Relaxed structures: Fm-3m NbC(100) on P6/mmm MgB2(0001)

5 cells of NbC(100) on 6 of MgB2(0001), with [011] along [11-20]; the film is strained by +0.7% and −3.1% in the plane and +0.5% along its normal. The learned potential PET-MAD placed the film on the substrate, for up to three pairs of terminations. DFT then relaxed up to 6 Å on each side of the interface, with the rest of the substrate held and the rest of the film rigid, and the same atoms of each slab alone.

The interface (48 B, 30 C, 24 Mg and 30 Nb atoms), relaxed in r2SCAN+rVV10:
132
Lattice="3.0675 0 0 0 15.9393 0 0 0 38.4" pbc="T T F"
Mg 0 0.002 6.529
Mg 1.534 2.658 6.529
Mg 0 5.315 6.529
Mg 1.534 7.971 6.529
Mg 0 10.628 6.529
Mg 1.534 13.284 6.529
B 1.535 0.886 8.182
B 0 1.772 8.181
B 0.001 3.542 8.182
B 1.534 4.429 8.181
B 1.535 6.199 8.182
B 0 7.085 8.181
B 0.001 8.855 8.182
B 1.534 9.742 8.181
B 1.535 11.512 8.182
B 0 12.398 8.181
B 0.001 14.168 8.182
B 1.534 15.055 8.181
Mg 0 0.003 9.919
Mg 1.534 2.659 9.919
Mg 0 5.316 9.919
Mg 1.534 7.972 9.919
Mg 0 10.629 9.919
Mg 1.534 13.286 9.919
B 1.534 0.885 11.607
B 0 1.771 11.607
B 0 3.542 11.607
B 1.534 4.428 11.607
B 1.534 6.199 11.607
B 0 7.084 11.607
B 0 8.855 11.607
B 1.534 9.741 11.607
B 1.534 11.512 11.607
B 0 12.397 11.607
B 0 14.168 11.607
B 1.534 15.054 11.607
Mg 0 0 13.352
Mg 1.534 2.656 13.352
Mg 0 5.313 13.352
Mg 1.534 7.97 13.352
Mg 0 10.626 13.352
Mg 1.534 13.283 13.352
B 1.534 0.924 15.11
B 0 1.752 15.138
B 0 3.559 15.137
B 1.534 4.387 15.109
B 1.534 6.228 15.097
B 0 7.059 15.101
B 0 8.879 15.122
B 1.534 9.705 15.134
B 1.534 11.546 15.134
B 0 12.372 15.122
B 0 14.192 15.101
B 1.534 15.023 15.097
Mg 0 0.028 16.769
Mg 0 5.282 16.768
Mg 1.534 7.937 16.835
Mg 1.534 13.312 16.835
Mg 1.534 2.655 16.856
Mg 0 10.625 16.853
B 1.533 6.064 18.37
B 1.533 15.183 18.37
B 1.533 9.722 18.536
B 1.533 11.525 18.536
B 1.534 0.908 18.59
B 1.534 4.4 18.589
B 3.067 6.842 18.716
B 0 14.404 18.715
B 3.067 8.829 18.821
B 3.067 12.418 18.821
B 0 1.72 18.922
B 0 3.587 18.921
C 3.067 7.679 20.08
C 3.067 13.568 20.08
C 3.067 0.995 20.532
Nb 1.533 2.656 20.526
C 3.067 4.313 20.533
Nb 1.533 5.988 20.622
Nb 1.533 15.257 20.622
Nb 1.533 9.137 20.805
Nb 1.533 12.11 20.805
C 3.067 10.623 20.915
Nb 3.067 1.028 22.81
C 1.533 2.653 22.752
Nb 3.067 4.279 22.813
C 1.533 5.855 22.848
C 1.533 15.392 22.848
Nb 3.067 7.417 22.938
Nb 3.067 13.83 22.938
C 1.533 9.023 22.97
Nb 3.067 10.623 23.04
C 1.533 12.223 22.97
C 3.067 1.074 25.102
Nb 1.533 2.653 25.1
C 3.067 4.234 25.102
Nb 1.533 5.804 25.081
C 3.067 7.414 25.133
C 3.067 13.833 25.133
Nb 1.533 15.443 25.083
Nb 1.533 9.024 25.16
C 3.067 10.623 25.227
Nb 1.533 12.223 25.159
Nb 0 1.059 27.38
C 1.534 2.653 27.38
Nb 0 4.247 27.38
C 1.534 5.841 27.38
Nb 0 7.435 27.38
C 1.534 9.029 27.38
Nb 0 10.623 27.38
C 1.534 12.217 27.38
Nb 0 13.811 27.38
C 1.534 15.405 27.38
C 0 1.059 29.638
Nb 1.534 2.653 29.581
C 0 4.247 29.638
Nb 1.534 5.841 29.581
C 0 7.434 29.638
Nb 1.534 9.029 29.581
C 0 10.622 29.638
Nb 1.534 12.217 29.581
C 0 13.81 29.638
Nb 1.534 15.404 29.581
Nb 0.003 1.062 31.714
Nb 0.003 4.249 31.714
Nb 0.003 7.437 31.714
Nb 0.003 10.625 31.714
Nb 0.003 13.813 31.714
C 1.537 2.654 31.938
C 1.537 5.841 31.938
C 1.537 9.029 31.938
C 1.537 12.217 31.938
C 1.537 15.405 31.938

The strained slab of Fm-3m NbC(100) alone (30 C and 30 Nb atoms), relaxed in r2SCAN+rVV10:
60
Lattice="3.0675 0 0 0 15.9393 0 0 0 25.6" pbc="T T F"
C 3.065 1.052 7.15
C 3.065 4.24 7.15
C 3.065 7.428 7.15
C 3.065 10.616 7.15
C 3.065 13.803 7.15
Nb 1.532 2.646 7.345
Nb 1.532 5.834 7.345
Nb 1.532 9.022 7.345
Nb 1.532 12.209 7.345
Nb 1.532 15.397 7.345
C 1.532 2.646 9.418
C 1.532 5.834 9.418
C 1.531 9.022 9.418
C 1.531 12.209 9.418
C 1.532 15.397 9.418
Nb 3.065 1.052 9.5
Nb 3.065 4.24 9.5
Nb 3.065 7.428 9.5
Nb 3.065 10.616 9.501
Nb 3.065 13.803 9.5
Nb 1.525 2.645 11.648
Nb 1.526 5.832 11.648
Nb 1.526 9.021 11.648
Nb 1.526 12.209 11.648
Nb 1.526 15.397 11.648
C 3.059 1.051 11.72
C 3.059 4.239 11.72
C 3.06 7.426 11.72
C 3.06 10.615 11.72
C 3.06 13.803 11.72
Nb 3.066 1.052 13.935
C 1.532 2.646 13.935
Nb 3.066 4.24 13.935
C 1.532 5.834 13.935
Nb 3.066 7.428 13.935
C 1.532 9.022 13.935
Nb 3.066 10.616 13.935
C 1.532 12.21 13.935
Nb 3.066 13.804 13.935
C 1.532 15.398 13.935
Nb 1.532 2.646 16.137
Nb 1.532 5.834 16.137
Nb 1.532 9.022 16.137
Nb 1.532 12.21 16.137
Nb 1.532 15.398 16.137
C 3.067 1.052 16.193
C 3.067 4.24 16.193
C 3.067 7.428 16.193
C 3.067 10.615 16.193
C 3.067 13.803 16.193
Nb 0.002 1.054 18.269
Nb 0.002 4.242 18.269
Nb 0.002 7.43 18.269
Nb 0.002 10.618 18.269
Nb 0.002 13.806 18.269
C 1.536 2.647 18.493
C 1.536 5.835 18.493
C 1.536 9.022 18.493
C 1.536 12.21 18.493
C 1.536 15.398 18.493

The interface (48 B, 30 C, 24 Mg and 30 Nb atoms), relaxed in r2SCAN+rVV10:
132
Lattice="3.0675 0 0 0 15.9393 0 0 0 40.32" pbc="T T F"
B 1.535 0.895 7.377
B 0.004 1.781 7.374
B 0.001 3.552 7.377
B 1.537 4.438 7.374
B 1.535 6.208 7.377
B 0.004 7.094 7.374
B 0.001 8.865 7.377
B 1.537 9.751 7.374
B 1.535 11.521 7.377
B 0.004 12.407 7.374
B 0.001 14.178 7.377
B 1.537 15.064 7.374
Mg 3.066 0.005 9.051
Mg 1.532 2.662 9.051
Mg 3.066 5.318 9.051
Mg 1.532 7.975 9.051
Mg 3.066 10.632 9.051
Mg 1.532 13.288 9.051
B 1.536 0.884 10.794
B 0.001 1.771 10.797
B 0.002 3.541 10.794
B 1.535 4.427 10.797
B 1.536 6.197 10.794
B 0.001 7.084 10.797
B 0.002 8.854 10.794
B 1.535 9.74 10.797
B 1.536 11.51 10.794
B 0.001 12.397 10.797
B 0.002 14.167 10.794
B 1.535 15.053 10.797
Mg 0 0 12.5
Mg 1.534 2.656 12.5
Mg 0 5.313 12.5
Mg 1.534 7.97 12.5
Mg 0 10.626 12.5
Mg 1.534 13.283 12.5
B 1.534 0.885 14.246
B 0 1.771 14.246
B 0 3.542 14.246
B 1.534 4.428 14.246
B 1.534 6.199 14.246
B 0 7.084 14.246
B 0 8.855 14.246
B 1.534 9.741 14.246
B 1.534 11.512 14.246
B 0 12.397 14.246
B 0 14.168 14.246
B 1.534 15.054 14.246
Mg 0 5.313 15.941
Mg 1.534 2.647 15.96
Mg 1.534 7.979 15.959
Mg 0 10.634 15.998
Mg 1.535 13.283 16.008
Mg 0 15.931 15.998
B 3.067 3.576 17.699
B 1.534 4.417 17.692
B 1.534 6.21 17.692
B 3.066 7.05 17.699
B 1.533 0.924 17.785
B 3.067 1.755 17.753
B 3.067 8.871 17.753
B 1.533 9.702 17.785
B 1.535 11.539 17.828
B 0.002 12.371 17.806
B 0.002 14.195 17.806
B 1.535 15.027 17.828
Mg 1.522 2.784 19.31
Mg 1.522 7.843 19.309
Mg 0.014 5.314 19.375
Mg 0.01 0.075 19.488
Mg 0.01 10.551 19.487
Mg 1.532 13.282 19.481
C 0.068 3.705 21.523
C 0.068 6.918 21.523
C 0.066 13.282 21.568
C 0.067 0.518 21.746
C 0.067 10.106 21.745
Nb 1.595 5.312 21.93
Nb 1.605 2.106 22.011
Nb 1.605 8.518 22.011
Nb 1.598 11.689 21.997
Nb 1.598 14.874 21.998
C 1.601 2.129 24.085
Nb 0.067 3.739 24.122
C 1.6 5.312 24.053
Nb 0.067 6.885 24.122
C 1.601 8.495 24.085
C 1.6 11.69 24.087
Nb 0.066 13.281 24.141
C 1.6 14.873 24.087
Nb 0.067 0.52 24.15
Nb 0.067 10.104 24.15
Nb 1.602 2.121 26.305
C 0.068 3.72 26.336
Nb 1.602 5.312 26.297
C 0.068 6.904 26.336
Nb 1.602 8.503 26.305
Nb 1.602 11.685 26.312
Nb 1.601 14.879 26.312
C 0.068 0.53 26.365
C 0.068 10.094 26.364
C 0.068 13.282 26.351
Nb 0.066 0.53 28.574
C 1.599 2.124 28.574
Nb 0.066 3.717 28.574
C 1.599 5.311 28.574
Nb 0.066 6.905 28.574
C 1.599 8.499 28.574
Nb 0.066 10.093 28.574
C 1.599 11.687 28.574
Nb 0.066 13.281 28.574
C 1.599 14.875 28.574
C 0.066 0.529 30.832
Nb 1.6 2.123 30.776
C 0.066 3.717 30.832
Nb 1.6 5.311 30.776
C 0.066 6.905 30.832
Nb 1.6 8.499 30.776
C 0.066 10.093 30.832
Nb 1.6 11.687 30.776
C 0.066 13.28 30.832
Nb 1.6 14.875 30.776
Nb 0.069 0.532 32.908
Nb 0.069 3.72 32.908
Nb 0.069 6.907 32.908
Nb 0.069 10.095 32.908
Nb 0.069 13.283 32.908
C 1.603 2.124 33.133
C 1.603 5.312 33.133
C 1.603 8.5 33.133
C 1.603 11.687 33.133
C 1.603 14.875 33.133

The slab of P6/mmm MgB2(0001) alone (48 B and 24 Mg atoms), relaxed in r2SCAN+rVV10:
72
Lattice="3.0675 0 0 0 15.9393 0 0 0 25.6" pbc="T T F"
B 1.535 0.895 6.825
B 0.004 1.781 6.822
B 0.001 3.552 6.825
B 1.537 4.438 6.822
B 1.535 6.208 6.825
B 0.004 7.094 6.822
B 0.001 8.865 6.825
B 1.537 9.751 6.822
B 1.535 11.521 6.825
B 0.004 12.407 6.822
B 0.001 14.178 6.825
B 1.537 15.064 6.822
Mg 3.066 0.005 8.5
Mg 1.532 2.662 8.5
Mg 3.066 5.318 8.5
Mg 1.532 7.975 8.5
Mg 3.066 10.632 8.5
Mg 1.532 13.288 8.5
B 1.536 0.884 10.243
B 0.001 1.771 10.246
B 0.002 3.541 10.243
B 1.535 4.427 10.246
B 1.536 6.197 10.243
B 0.001 7.084 10.246
B 0.002 8.854 10.243
B 1.535 9.74 10.246
B 1.536 11.51 10.243
B 0.001 12.397 10.246
B 0.002 14.167 10.243
B 1.535 15.053 10.246
Mg 0 0 11.949
Mg 1.534 2.656 11.949
Mg 0 5.313 11.949
Mg 1.534 7.97 11.949
Mg 0 10.626 11.949
Mg 1.534 13.283 11.949
B 1.534 0.885 13.695
B 0 1.771 13.695
B 0 3.542 13.695
B 1.534 4.428 13.695
B 1.534 6.199 13.695
B 0 7.084 13.695
B 0 8.855 13.695
B 1.534 9.741 13.695
B 1.534 11.512 13.695
B 0 12.397 13.695
B 0 14.168 13.695
B 1.534 15.054 13.695
Mg 0 0 15.437
Mg 1.534 2.656 15.437
Mg 0 5.313 15.437
Mg 1.534 7.969 15.437
Mg 0 10.626 15.437
Mg 1.534 13.283 15.437
B 1.534 0.912 17.215
B 0 1.744 17.215
B 0.001 3.568 17.215
B 1.534 4.401 17.216
B 1.534 6.225 17.215
B 0 7.057 17.215
B 0.001 8.881 17.215
B 1.534 9.714 17.215
B 1.534 11.538 17.215
B 0 12.37 17.215
B 0 14.194 17.215
B 1.534 15.027 17.215
Mg 0 -0.001 18.922
Mg 1.534 2.656 18.922
Mg 0 5.312 18.922
Mg 1.534 7.969 18.922
Mg 0 10.626 18.922
Mg 1.534 13.282 18.922
